Relaxed surfaces of IrLiNi16O18 (P312)

Miller indices refer to the conventional cell with roughly a = 5.1 Å, c = 14.5 Å. A slab's termination, or an adsorbate's site, needn't be the most stable one. Unless it was free, the lattice is the bulk crystal's, which may come from another functional.

A (11-24) slab with NH3 added as an adsorbate (H3Ir4Li4NNi64O72, net moment 16 μB), relaxed in r2SCAN+U with the first 36 atoms held:
148
Lattice="8.8847 0 0 0 17.7997 0 0 0 20.748" pbc="T T F"
Ir 4.449 1.494 5.926
O 2.969 2.946 5.896
Li 7.427 1.405 6.042
Ni 1.45 1.459 6.015
O 0.06 3.042 6.001
O 5.829 3.064 6.008
Ni 1.503 4.477 6.007
Ni 4.414 4.49 6.014
Ni 7.397 4.465 5.975
O 2.952 5.951 5.995
O 5.927 5.964 5.991
O 8.879 5.958 5.98
Ni 1.475 7.427 6.016
Ni 4.443 7.427 6.019
Ni 7.4 7.424 6.014
O 2.958 8.898 6
O 5.922 8.902 6.001
O 8.882 8.901 5.998
Ni 1.479 10.373 6.021
Ni 4.44 10.373 6.022
Ni 7.402 10.374 6.02
O -0.001 11.848 5.999
O 2.961 11.85 5.999
O 5.919 11.849 5.999
Ni 1.477 13.32 6.022
Ni 4.442 13.321 6.021
Ni 7.401 13.325 6.023
O 2.952 14.801 5.999
O 5.934 14.796 6.002
O 8.876 14.793 6.004
Ni 4.441 16.248 6.032
Ni 1.463 16.264 6.023
Ni 7.424 16.303 6.012
O 0.055 17.709 5.999
O 5.844 17.708 6.03
O 2.97 17.793 6.031
O 4.475 1.433 7.955
Li 2.953 2.968 8.047
O 7.43 4.451 8.011
Ni 8.876 5.962 8.044
O 1.436 1.45 8.08
O 7.409 1.486 8.128
Ir 0.001 2.967 8.07
Ni 5.917 2.974 8.054
O 1.416 4.492 8.077
O 4.465 4.5 8.08
Ni 2.961 5.947 8.064
Ni 5.924 5.953 8.065
O 1.47 7.422 8.082
O 4.44 7.433 8.075
O 7.409 7.415 8.086
Ni 2.96 8.902 8.071
Ni 5.92 8.904 8.071
Ni 8.883 8.908 8.067
O 1.48 10.381 8.08
O 4.439 10.381 8.08
O 7.401 10.382 8.076
Ni 2.96 11.857 8.07
Ni 5.921 11.857 8.07
Ni 8.883 11.857 8.07
O 1.478 13.333 8.081
O 4.441 13.335 8.079
O 7.403 13.333 8.083
Ni 2.958 14.809 8.073
Ni 5.923 14.81 8.069
Ni 8.883 14.81 8.071
O 1.493 16.288 8.088
O 4.432 16.288 8.095
O 7.4 16.287 8.075
Ni 2.962 17.776 8.079
Ni 5.931 17.755 8.062
Ni 8.879 17.763 8.053
O 2.969 5.912 10.121
Ni 1.49 1.442 10.195
Ni 4.43 1.434 10.226
Ni 7.405 1.441 10.182
O 0.029 2.887 10.171
O 5.858 2.9 10.178
Ni 1.484 4.412 10.205
Ir 4.443 4.427 10.188
Li 7.396 4.433 10.192
O 5.878 5.949 10.165
Ni 1.486 7.439 10.182
Ni 4.435 7.434 10.192
Ni 7.401 7.424 10.167
O 2.955 8.906 10.17
O 5.931 8.908 10.158
O 8.873 8.907 10.151
Ni 1.48 10.383 10.176
Ni 4.439 10.383 10.174
Ni 7.399 10.385 10.172
O 2.96 11.859 10.164
O 5.919 11.859 10.166
O 8.883 11.857 10.168
Ni 1.479 13.334 10.175
Ni 4.44 13.335 10.175
Ni 7.402 13.334 10.175
O 2.959 14.808 10.17
O 5.923 14.81 10.167
O 8.883 14.81 10.166
Ni 1.479 16.287 10.174
Ni 4.442 16.283 10.177
Ni 7.403 16.288 10.172
O 2.969 17.777 10.162
O 5.914 17.768 10.161
O 8.884 17.757 10.168
O 2.989 2.939 10.295
O 0.031 5.964 10.285
Ni 5.957 2.917 12.233
Ni 8.86 2.902 12.222
O 1.364 4.352 12.24
Ni 5.895 5.941 12.227
Li 2.983 6.004 12.166
O 7.401 7.418 12.216
O 1.396 7.487 12.217
Ni 2.978 8.893 12.233
Ni 5.903 8.93 12.222
Ni 8.879 8.948 12.213
O 1.491 10.396 12.247
O 4.432 10.401 12.245
O 7.393 10.395 12.249
Ni 2.958 11.867 12.224
Ni 5.919 11.872 12.224
Ni 8.884 11.871 12.225
O 1.477 13.341 12.25
O 4.442 13.341 12.25
O 7.403 13.341 12.25
Ni 2.96 14.814 12.225
Ni 5.922 14.815 12.224
Ni 8.884 14.816 12.223
O 1.484 16.281 12.248
O 7.402 16.286 12.249
Ni 0 17.758 12.223
Ni 2.96 17.762 12.226
Ni 5.925 17.757 12.226
O 1.461 1.398 12.267
O 4.471 1.401 12.281
O 7.399 1.443 12.255
O 4.534 4.373 12.25
Ir 8.881 5.905 12.321
O 4.489 7.487 12.25
O 4.439 16.282 12.251
Ni 2.967 2.93 12.392
O 7.419 4.448 12.369
N 2.963 2.944 14.461
H 3.722 2.372 14.815
H 2.093 2.564 14.816
H 3.074 3.882 14.826

A (11-24) slab with NH3 added as an adsorbate (H3Ir4Li4NNi64O72, net moment 16 μB), relaxed in r2SCAN+U with the first 36 atoms held:
148
Lattice="8.8847 0 0 0 17.7997 0 0 0 20.748" pbc="T T F"
Ir 4.449 1.494 5.926
O 2.969 2.946 5.896
Li 7.427 1.405 6.042
Ni 1.45 1.459 6.015
O 0.06 3.042 6.001
O 5.829 3.064 6.008
Ni 1.503 4.477 6.007
Ni 4.414 4.49 6.014
Ni 7.397 4.465 5.975
O 2.952 5.951 5.995
O 5.927 5.964 5.991
O 8.879 5.958 5.98
Ni 1.475 7.427 6.016
Ni 4.443 7.427 6.019
Ni 7.4 7.424 6.014
O 2.958 8.898 6
O 5.922 8.902 6.001
O 8.882 8.901 5.998
Ni 1.479 10.373 6.021
Ni 4.44 10.373 6.022
Ni 7.402 10.374 6.02
O -0.001 11.848 5.999
O 2.961 11.85 5.999
O 5.919 11.849 5.999
Ni 1.477 13.32 6.022
Ni 4.442 13.321 6.021
Ni 7.401 13.325 6.023
O 2.952 14.801 5.999
O 5.934 14.796 6.002
O 8.876 14.793 6.004
Ni 4.441 16.248 6.032
Ni 1.463 16.264 6.023
Ni 7.424 16.303 6.012
O 0.055 17.709 5.999
O 5.844 17.708 6.03
O 2.97 17.793 6.031
O 4.475 1.433 7.956
Li 2.95 2.967 8.039
O 7.43 4.45 8.009
Ni 8.877 5.964 8.045
O 1.432 1.447 8.076
O 7.409 1.485 8.128
Ir -0.001 2.966 8.068
Ni 5.919 2.975 8.051
O 1.414 4.491 8.072
O 4.471 4.504 8.078
Ni 2.962 5.952 8.063
Ni 5.926 5.957 8.065
O 1.472 7.423 8.084
O 4.44 7.433 8.078
O 7.409 7.415 8.087
Ni 0 8.908 8.068
Ni 2.96 8.902 8.084
Ni 5.919 8.904 8.072
O 1.482 10.38 8.083
O 4.439 10.38 8.084
O 7.401 10.382 8.076
Ni 2.96 11.856 8.072
Ni 5.92 11.856 8.07
Ni 8.883 11.855 8.071
O 1.478 13.334 8.08
O 4.44 13.336 8.079
O 7.403 13.334 8.081
Ni 2.958 14.808 8.073
Ni 5.923 14.809 8.069
Ni 8.883 14.81 8.071
O 1.491 16.288 8.087
O 4.432 16.289 8.095
O 7.399 16.288 8.076
Ni 2.96 17.772 8.077
Ni 5.931 17.754 8.061
Ni 8.877 17.761 8.051
O 2.966 5.903 10.118
Ni 1.483 1.437 10.18
Ni 4.432 1.429 10.204
Ni 7.403 1.442 10.183
O 0.027 2.886 10.171
O 2.988 2.938 10.236
O 5.856 2.897 10.174
Ni 1.474 4.417 10.191
Ir 4.442 4.423 10.177
Li 7.395 4.427 10.193
O 5.876 5.939 10.166
Ni 1.493 7.443 10.194
Ni 4.431 7.434 10.207
Ni 7.403 7.418 10.166
O 2.958 8.905 10.205
O 5.935 8.904 10.159
O 8.874 8.903 10.15
Ni 1.484 10.379 10.186
Ni 4.436 10.378 10.185
Ni 7.4 10.385 10.17
O 2.96 11.862 10.165
O 5.921 11.862 10.162
O 8.881 11.861 10.163
Ni 1.478 13.336 10.175
Ni 4.44 13.336 10.175
Ni 7.402 13.337 10.174
O 2.958 14.812 10.17
O 5.922 14.813 10.167
O 8.882 14.814 10.166
Ni 1.478 16.288 10.174
Ni 4.44 16.284 10.177
Ni 7.402 16.291 10.174
O 2.967 17.778 10.159
O 5.912 17.77 10.165
O 8.883 17.76 10.172
O 0.03 5.955 10.274
Ni 5.945 2.912 12.239
Ni 8.857 2.898 12.232
O 1.387 4.324 12.239
O 4.499 4.344 12.248
Ni 5.897 5.927 12.225
Li 2.991 5.964 12.161
O 7.415 7.399 12.215
O 1.376 7.458 12.22
Ni 5.905 8.925 12.213
Ni 8.877 8.945 12.202
O 4.459 10.427 12.25
O 7.392 10.388 12.249
Ni 2.957 11.872 12.216
Ni 5.921 11.878 12.219
Ni 8.88 11.878 12.219
O 7.402 13.349 12.25
O 1.478 13.352 12.249
O 4.438 13.351 12.25
Ni 2.959 14.821 12.225
Ni 5.921 14.822 12.224
Ni 8.882 14.823 12.223
O 1.479 16.292 12.248
O 7.4 16.295 12.248
Ni 0 17.765 12.227
Ni 2.958 17.768 12.232
Ni 5.918 17.765 12.23
O 1.485 1.427 12.258
O 4.437 1.432 12.268
O 7.394 1.438 12.254
Ni 2.954 2.923 12.27
Ir 8.883 5.89 12.32
O 4.525 7.451 12.253
O 1.46 10.426 12.252
O 4.44 16.294 12.25
O 7.412 4.434 12.365
Ni 2.98 8.884 12.359
N 2.965 8.888 14.429
H 3.165 7.962 14.787
H 2.068 9.188 14.791
H 3.675 9.522 14.778

A (11-24) slab with NH3 added as an adsorbate (H3Ir4Li4NNi64O72, net moment 16 μB), relaxed in r2SCAN+U with the first 36 atoms held:
148
Lattice="8.8847 0 0 0 17.7997 0 0 0 20.748" pbc="T T F"
Ir 4.449 1.494 5.926
O 2.969 2.946 5.896
Li 7.427 1.405 6.042
Ni 1.45 1.459 6.015
O 0.06 3.042 6.001
O 5.829 3.064 6.008
Ni 1.503 4.477 6.007
Ni 4.414 4.49 6.014
Ni 7.397 4.465 5.975
O 2.952 5.951 5.995
O 5.927 5.964 5.991
O 8.879 5.958 5.98
Ni 1.475 7.427 6.016
Ni 4.443 7.427 6.019
Ni 7.4 7.424 6.014
O 2.958 8.898 6
O 5.922 8.902 6.001
O 8.882 8.901 5.998
Ni 1.479 10.373 6.021
Ni 4.44 10.373 6.022
Ni 7.402 10.374 6.02
O -0.001 11.848 5.999
O 2.961 11.85 5.999
O 5.919 11.849 5.999
Ni 1.477 13.32 6.022
Ni 4.442 13.321 6.021
Ni 7.401 13.325 6.023
O 2.952 14.801 5.999
O 5.934 14.796 6.002
O 8.876 14.793 6.004
Ni 4.441 16.248 6.032
Ni 1.463 16.264 6.023
Ni 7.424 16.303 6.012
O 0.055 17.709 5.999
O 5.844 17.708 6.03
O 2.97 17.793 6.031
O 4.476 1.433 7.956
Li 2.952 2.968 8.044
O 7.431 4.45 8.011
Ni 8.874 5.963 8.046
O 1.432 1.446 8.075
O 7.41 1.484 8.129
Ir 0 2.966 8.069
Ni 5.92 2.977 8.053
O 1.415 4.492 8.072
O 4.475 4.509 8.083
Ni 2.963 5.95 8.064
Ni 5.927 5.956 8.077
O 1.471 7.422 8.081
O 4.441 7.431 8.08
O 7.406 7.415 8.09
Ni 2.96 8.901 8.072
Ni 5.919 8.903 8.072
Ni 8.882 8.907 8.068
O 1.48 10.382 8.078
O 4.439 10.381 8.081
O 7.4 10.383 8.076
Ni 2.959 11.857 8.07
Ni 5.92 11.857 8.07
Ni 8.882 11.856 8.07
O 1.477 13.334 8.08
O 4.441 13.335 8.079
O 7.403 13.333 8.083
Ni 2.958 14.808 8.073
Ni 5.923 14.809 8.069
Ni 8.883 14.81 8.071
O 1.492 16.287 8.087
O 4.433 16.288 8.095
O 7.4 16.287 8.076
Ni 2.961 17.772 8.077
Ni 5.932 17.754 8.061
Ni 8.877 17.76 8.051
O 2.964 5.902 10.122
O 8.874 8.906 10.147
Ni 1.487 1.433 10.179
Ni 4.435 1.427 10.203
Ni 7.408 1.442 10.183
O 0.036 2.881 10.168
O 2.989 2.933 10.23
O 5.858 2.897 10.177
Ni 1.475 4.416 10.189
Ir 4.444 4.423 10.187
Li 7.382 4.448 10.218
O 5.873 5.947 10.211
Ni 1.484 7.437 10.182
Ni 4.435 7.428 10.207
Ni 7.395 7.416 10.177
O 2.951 8.905 10.168
O 5.93 8.909 10.159
Ni 1.478 10.384 10.174
Ni 4.437 10.383 10.173
Ni 7.399 10.385 10.17
O 2.959 11.861 10.164
O 5.918 11.86 10.165
O 8.882 11.859 10.168
Ni 1.478 13.335 10.175
Ni 4.44 13.336 10.175
Ni 7.402 13.335 10.175
O 2.959 14.81 10.171
O 5.923 14.811 10.167
O 8.882 14.811 10.166
Ni 1.479 16.286 10.174
Ni 4.442 16.282 10.177
Ni 7.403 16.289 10.174
O 0.001 17.756 10.172
O 2.97 17.774 10.159
O 5.914 17.768 10.164
O 0.024 5.957 10.268
Ni 5.954 2.909 12.232
Ni 8.872 2.893 12.23
O 1.403 4.34 12.238
Li 2.961 5.94 12.162
O 7.435 7.429 12.218
O 1.388 7.474 12.217
Ni 2.969 8.899 12.227
Ni 5.9 8.939 12.212
Ni 8.877 8.947 12.208
O 1.487 10.399 12.247
O 4.431 10.411 12.245
O 7.389 10.398 12.248
Ni 2.956 11.872 12.222
Ni 5.917 11.877 12.222
Ni 8.882 11.873 12.224
O 1.476 13.344 12.25
O 4.44 13.348 12.249
O 7.402 13.344 12.25
Ni 2.959 14.818 12.226
Ni 5.922 14.819 12.225
Ni 8.883 14.819 12.224
O 1.481 16.288 12.248
O 7.403 16.29 12.248
Ni 0.003 17.762 12.227
Ni 2.961 17.764 12.231
Ni 5.921 17.761 12.229
O 1.492 1.422 12.258
O 4.443 1.427 12.268
O 7.397 1.431 12.253
Ni 2.959 2.919 12.265
O 4.491 4.327 12.251
Ir 0.006 5.892 12.32
O 4.465 7.524 12.258
O 4.441 16.289 12.25
O 7.469 4.396 12.366
Ni 5.88 5.938 12.357
N 5.851 5.987 14.421
H 5.274 6.772 14.704
H 5.456 5.142 14.814
H 6.784 6.113 14.796

A (11-24) slab with NH3 added as an adsorbate (H3Ir4Li4NNi64O72, net moment 16 μB), relaxed in r2SCAN+U with the first 36 atoms held:
148
Lattice="8.8847 0 0 0 17.7997 0 0 0 20.748" pbc="T T F"
Ir 4.449 1.494 5.926
O 2.969 2.946 5.896
Li 7.427 1.405 6.042
Ni 1.45 1.459 6.015
O 0.06 3.042 6.001
O 5.829 3.064 6.008
Ni 1.503 4.477 6.007
Ni 4.414 4.49 6.014
Ni 7.397 4.465 5.975
O 2.952 5.951 5.995
O 5.927 5.964 5.991
O 8.879 5.958 5.98
Ni 1.475 7.427 6.016
Ni 4.443 7.427 6.019
Ni 7.4 7.424 6.014
O 2.958 8.898 6
O 5.922 8.902 6.001
O 8.882 8.901 5.998
Ni 1.479 10.373 6.021
Ni 4.44 10.373 6.022
Ni 7.402 10.374 6.02
O -0.001 11.848 5.999
O 2.961 11.85 5.999
O 5.919 11.849 5.999
Ni 1.477 13.32 6.022
Ni 4.442 13.321 6.021
Ni 7.401 13.325 6.023
O 2.952 14.801 5.999
O 5.934 14.796 6.002
O 8.876 14.793 6.004
Ni 4.441 16.248 6.032
Ni 1.463 16.264 6.023
Ni 7.424 16.303 6.012
O 0.055 17.709 5.999
O 5.844 17.708 6.03
O 2.97 17.793 6.031
O 4.467 1.437 7.964
Li 2.948 2.981 8.025
O 7.418 4.435 7.998
O 1.438 1.454 8.083
O 7.408 1.49 8.134
Ir 0 2.968 8.073
Ni 5.913 2.981 8.055
O 1.436 4.471 8.061
O 4.462 4.505 8.086
Ni 2.963 5.956 8.064
Ni 5.929 5.952 8.065
Ni 8.87 5.958 8.056
O 1.483 7.429 8.075
O 4.441 7.429 8.079
O 7.398 7.427 8.073
Ni 0.002 8.905 8.065
Ni 2.962 8.901 8.073
Ni 5.923 8.904 8.07
O 1.484 10.383 8.079
O 4.442 10.382 8.082
O 7.404 10.384 8.076
Ni 0 11.855 8.071
Ni 2.962 11.856 8.07
Ni 5.923 11.856 8.07
O 1.479 13.335 8.081
O 4.443 13.336 8.079
O 7.404 13.335 8.083
Ni 2.959 14.808 8.073
Ni 5.924 14.81 8.069
Ni 8.883 14.81 8.071
O 1.491 16.29 8.088
O 4.432 16.291 8.095
O 7.399 16.292 8.076
Ni 2.958 17.775 8.078
Ni 5.929 17.758 8.062
Ni 8.879 17.765 8.053
Ni 1.429 4.496 10.134
O 2.953 5.896 10.141
Ni 7.426 7.406 10.146
O 0 8.914 10.148
Ni 4.421 1.437 10.206
Ni 1.484 1.453 10.194
Ni 7.4 1.453 10.179
O 0.052 2.928 10.206
O 5.837 2.888 10.179
Ir 4.431 4.425 10.192
Li 7.441 4.469 10.233
O 5.875 5.932 10.163
O 0.025 5.974 10.153
Ni 1.479 7.434 10.184
Ni 4.45 7.43 10.192
O 2.969 8.899 10.176
O 5.943 8.899 10.163
Ni 1.489 10.38 10.175
Ni 4.448 10.378 10.174
Ni 7.408 10.379 10.17
O 0.003 11.857 10.169
O 2.966 11.858 10.165
O 5.925 11.857 10.167
Ni 1.481 13.332 10.175
Ni 4.444 13.333 10.174
Ni 7.405 13.332 10.175
O 2.96 14.811 10.17
O 5.924 14.812 10.167
O 8.883 14.813 10.166
Ni 1.477 16.288 10.172
Ni 4.44 16.284 10.176
Ni 7.401 16.291 10.171
O 2.964 17.786 10.163
O 5.908 17.775 10.162
O 8.882 17.768 10.171
O 2.925 2.998 10.31
O 7.385 1.423 12.242
Ni 5.945 2.917 12.242
Ni 5.942 5.911 12.219
Li 3.087 6.091 12.218
O 7.486 7.345 12.176
O 1.436 7.485 12.228
O 4.538 7.48 12.248
Ni 0.02 8.929 12.209
Ni 2.997 8.894 12.235
Ni 5.928 8.926 12.218
O 1.501 10.396 12.245
O 4.446 10.395 12.245
O 7.403 10.375 12.249
Ni 0.007 11.862 12.225
Ni 2.966 11.863 12.224
Ni 5.927 11.865 12.225
O 1.48 13.339 12.247
O 4.446 13.34 12.247
O 7.406 13.335 12.248
Ni 2.961 14.808 12.226
Ni 5.923 14.811 12.224
Ni 8.883 14.809 12.223
O 1.479 16.279 12.244
O 4.438 16.285 12.247
O 7.398 16.286 12.244
Ni 2.952 17.75 12.234
Ni 8.883 17.746 12.226
Ni 5.914 17.753 12.226
O 1.472 1.409 12.274
O 4.437 1.42 12.265
Ni 2.986 2.878 12.326
Ni 8.818 2.856 12.279
O 4.504 4.354 12.26
O 7.416 4.405 12.334
Ir 0.055 5.876 12.365
O 1.429 4.226 12.724
H 1.291 4.478 13.694
N 0.23 5.71 14.35
H 8.234 5.47 14.798
H 0.548 6.577 14.775

A (11-24) slab with NH3 added as an adsorbate (H3Ir4Li4NNi64O72, net moment 16 μB), relaxed in r2SCAN+U with the first 36 atoms held:
148
Lattice="8.8847 0 0 0 17.7997 0 0 0 20.748" pbc="T T F"
Ir 4.449 1.494 5.926
O 2.969 2.946 5.896
Li 7.427 1.405 6.042
Ni 1.45 1.459 6.015
O 0.06 3.042 6.001
O 5.829 3.064 6.008
Ni 1.503 4.477 6.007
Ni 4.414 4.49 6.014
Ni 7.397 4.465 5.975
O 2.952 5.951 5.995
O 5.927 5.964 5.991
O 8.879 5.958 5.98
Ni 1.475 7.427 6.016
Ni 4.443 7.427 6.019
Ni 7.4 7.424 6.014
O 2.958 8.898 6
O 5.922 8.902 6.001
O 8.882 8.901 5.998
Ni 1.479 10.373 6.021
Ni 4.44 10.373 6.022
Ni 7.402 10.374 6.02
O -0.001 11.848 5.999
O 2.961 11.85 5.999
O 5.919 11.849 5.999
Ni 1.477 13.32 6.022
Ni 4.442 13.321 6.021
Ni 7.401 13.325 6.023
O 2.952 14.801 5.999
O 5.934 14.796 6.002
O 8.876 14.793 6.004
Ni 4.441 16.248 6.032
Ni 1.463 16.264 6.023
Ni 7.424 16.303 6.012
O 0.055 17.709 5.999
O 5.844 17.708 6.03
O 2.97 17.793 6.031
O 4.474 1.431 7.957
Li 2.945 2.974 8.039
O 7.422 4.443 8.006
O 1.433 1.447 8.077
O 7.408 1.484 8.129
Ir -0.001 2.967 8.068
Ni 5.918 2.976 8.052
O 1.423 4.484 8.072
O 4.47 4.506 8.079
Ni 2.96 5.951 8.062
Ni 5.928 5.956 8.064
Ni 8.873 5.954 8.066
O 1.475 7.426 8.081
O 4.442 7.433 8.076
O 7.404 7.42 8.087
Ni 2.959 8.901 8.072
Ni 5.922 8.903 8.072
Ni 8.883 8.905 8.067
O 1.481 10.383 8.08
O 4.44 10.382 8.082
O 7.402 10.384 8.077
Ni 2.96 11.857 8.07
Ni 5.921 11.857 8.07
Ni 8.883 11.856 8.07
O 1.478 13.334 8.081
O 4.441 13.336 8.079
O 7.403 13.334 8.084
Ni 2.958 14.809 8.074
Ni 5.923 14.81 8.069
Ni 8.883 14.81 8.071
O 1.491 16.287 8.088
O 4.432 16.288 8.096
O 7.399 16.288 8.077
Ni 2.96 17.774 8.077
Ni 5.931 17.755 8.061
Ni 8.877 17.762 8.051
O 2.972 5.909 10.12
Ni 1.484 1.439 10.179
Ni 4.43 1.43 10.204
Ni 7.402 1.446 10.181
O 0.03 2.888 10.171
O 2.985 2.942 10.241
O 5.85 2.894 10.174
Ni 1.468 4.432 10.198
Ir 4.441 4.425 10.177
Li 7.422 4.46 10.213
O 5.873 5.945 10.169
O 0.033 5.969 10.246
Ni 1.481 7.432 10.184
Ni 4.438 7.434 10.19
Ni 7.415 7.414 10.17
O 2.959 8.906 10.173
O 5.936 8.905 10.163
O 8.875 8.912 10.152
Ni 1.483 10.384 10.175
Ni 4.442 10.382 10.175
Ni 7.401 10.385 10.171
O -0.001 11.86 10.169
O 2.962 11.861 10.165
O 5.921 11.86 10.168
Ni 1.479 13.336 10.176
Ni 4.441 13.337 10.175
Ni 7.403 13.336 10.176
O 2.959 14.811 10.172
O 5.923 14.812 10.168
O 8.882 14.813 10.167
Ni 1.478 16.289 10.174
Ni 4.441 16.284 10.178
Ni 7.402 16.292 10.174
O 2.966 17.777 10.16
O 5.912 17.77 10.166
O 8.883 17.76 10.172
Ni 5.944 2.915 12.235
Ni 8.853 2.901 12.219
Ni 5.899 5.931 12.217
Li 3.011 5.996 12.163
O 7.418 7.407 12.231
O 1.411 7.499 12.231
Ni 2.985 8.893 12.229
Ni 5.91 8.929 12.221
Ni 0.003 8.952 12.204
O 1.494 10.402 12.248
O 4.436 10.4 12.247
Ni 0.001 11.875 12.224
Ni 2.961 11.87 12.223
Ni 5.921 11.874 12.224
Ni 2.96 14.819 12.227
Ni 5.922 14.82 12.225
Ni 8.883 14.821 12.224
O 1.48 16.29 12.249
O 7.4 16.294 12.249
Ni 0 17.765 12.225
Ni 2.957 17.768 12.231
Ni 5.917 17.766 12.229
O 1.483 1.427 12.26
O 4.435 1.432 12.27
O 7.394 1.438 12.254
Ni 2.955 2.926 12.269
O 1.391 4.322 12.265
O 4.498 4.353 12.25
O 4.502 7.481 12.252
O 7.396 10.395 12.253
O 1.478 13.346 12.251
O 4.442 13.346 12.251
O 7.403 13.344 12.251
O 4.44 16.292 12.251
O 7.394 4.434 12.369
Ir 0.019 5.903 12.353
N 0.005 5.75 14.394
H 0.825 5.232 14.705
H 8.065 5.205 14.652
H 8.863 6.635 14.892
